Relaxed point defects in NiMg3O4 (R-3m)

Each is one defect in a periodic cell, named by the atoms that it adds and removes. Nearby atoms may have rearranged, and its site needn't be the most stable one. Unless it was free, the lattice is the bulk crystal's, which may come from another functional.

One O vacancy (Mg36Ni12O47, net moment 24 μB), relaxed in r2SCAN+U:
95
Lattice="8.9241 5.1523 0 0 -10.3047 0 2.9747 -24.0443 -9.6588" pbc="T T T"
Ni 5.95 -29.079 -9.624
Ni 4.564 -26.679 -9.624
Ni 7.335 -26.68 -9.624
O 4.459 -30.045 -8.443
O 2.982 -27.487 -8.444
O 8.917 -27.488 -8.444
O 4.473 -24.905 -8.444
O 7.426 -24.905 -8.443
O 10.407 -24.905 -8.444
O 2.975 -22.327 -8.447
O 5.95 -22.322 -8.445
O 8.924 -22.327 -8.447
O 10.415 -19.753 -8.445
O 7.44 -19.741 -8.444
Mg 2.981 -25.765 -7.271
Mg 4.461 -23.177 -7.262
Mg 7.438 -23.177 -7.261
Mg 10.403 -23.189 -7.261
Mg 2.968 -20.614 -7.261
Mg 5.949 -20.602 -7.27
Mg 8.931 -20.615 -7.262
Mg 10.419 -18.037 -7.262
Mg 8.918 -15.461 -7.27
Mg 5.95 -25.719 -7.245
Mg 4.425 -18.055 -7.244
Mg 7.474 -18.055 -7.244
O 5.95 -18.882 -6.058
O 4.472 -16.322 -6.061
O 7.428 -16.321 -6.06
O 2.979 -24.046 -6.048
O 4.461 -21.463 -6.047
O 7.437 -21.464 -6.045
O 2.968 -18.895 -6.039
O 8.93 -18.896 -6.041
O 10.408 -16.318 -6.047
O 5.95 -13.733 -6.041
O 8.92 -13.741 -6.044
O 10.415 -11.167 -6.047
Mg 4.459 -19.754 -4.826
Mg 2.97 -17.175 -4.828
Mg 5.95 -17.174 -4.834
Mg 8.929 -17.176 -4.828
Mg 1.489 -14.601 -4.832
Mg 4.463 -14.595 -4.829
Mg 7.438 -14.595 -4.826
Mg 10.409 -14.601 -4.829
Mg 2.975 -12.02 -4.831
Mg 5.949 -12.018 -4.831
Mg 8.924 -12.021 -4.828
Mg 7.44 -9.45 -4.826
O 1.487 -18.033 -3.616
O 2.977 -15.459 -3.627
O 5.95 -15.458 -3.624
O 1.488 -12.881 -3.624
O 4.463 -12.879 -3.624
O 7.436 -12.879 -3.616
O 2.973 -10.304 -3.618
O 5.949 -10.303 -3.619
O 8.925 -10.306 -3.618
O 4.462 -7.728 -3.621
O 7.438 -7.729 -3.621
O 8.922 -5.155 -3.619
Mg 2.975 -13.739 -2.417
Mg 1.485 -11.167 -2.397
Mg 4.465 -11.167 -2.397
Mg 7.435 -11.165 -2.398
Mg 2.974 -8.585 -2.399
Mg 5.95 -8.586 -2.401
Mg 8.927 -8.584 -2.398
Mg 1.492 -6.012 -2.397
Mg 4.458 -6.012 -2.399
Mg 7.439 -6.013 -2.4
Mg 5.948 -3.43 -2.398
Mg 8.924 -3.435 -2.398
O 1.489 -9.443 -1.217
O 4.461 -9.442 -1.218
O 2.975 -6.854 -1.206
O 5.954 -6.87 -1.219
O 8.937 -6.878 -1.206
O 1.483 -4.297 -1.237
O 4.467 -4.297 -1.238
O 7.439 -4.297 -1.218
O 2.975 -1.712 -1.235
O 5.936 -1.725 -1.205
O 8.92 -1.718 -1.215
O 7.434 0.856 -1.218
Ni 1.491 -7.715 -0.003
Ni 4.458 -7.715 -0.004
Ni 5.952 -5.154 -0.007
Ni 7.423 -2.579 -0.003
Ni 0.009 -0.01 -0.004
Ni 2.975 0.003 -0.006
Ni 5.94 -0.01 -0.003
Ni 8.922 -0.001 -0.006
Ni 7.45 2.573 -0.004
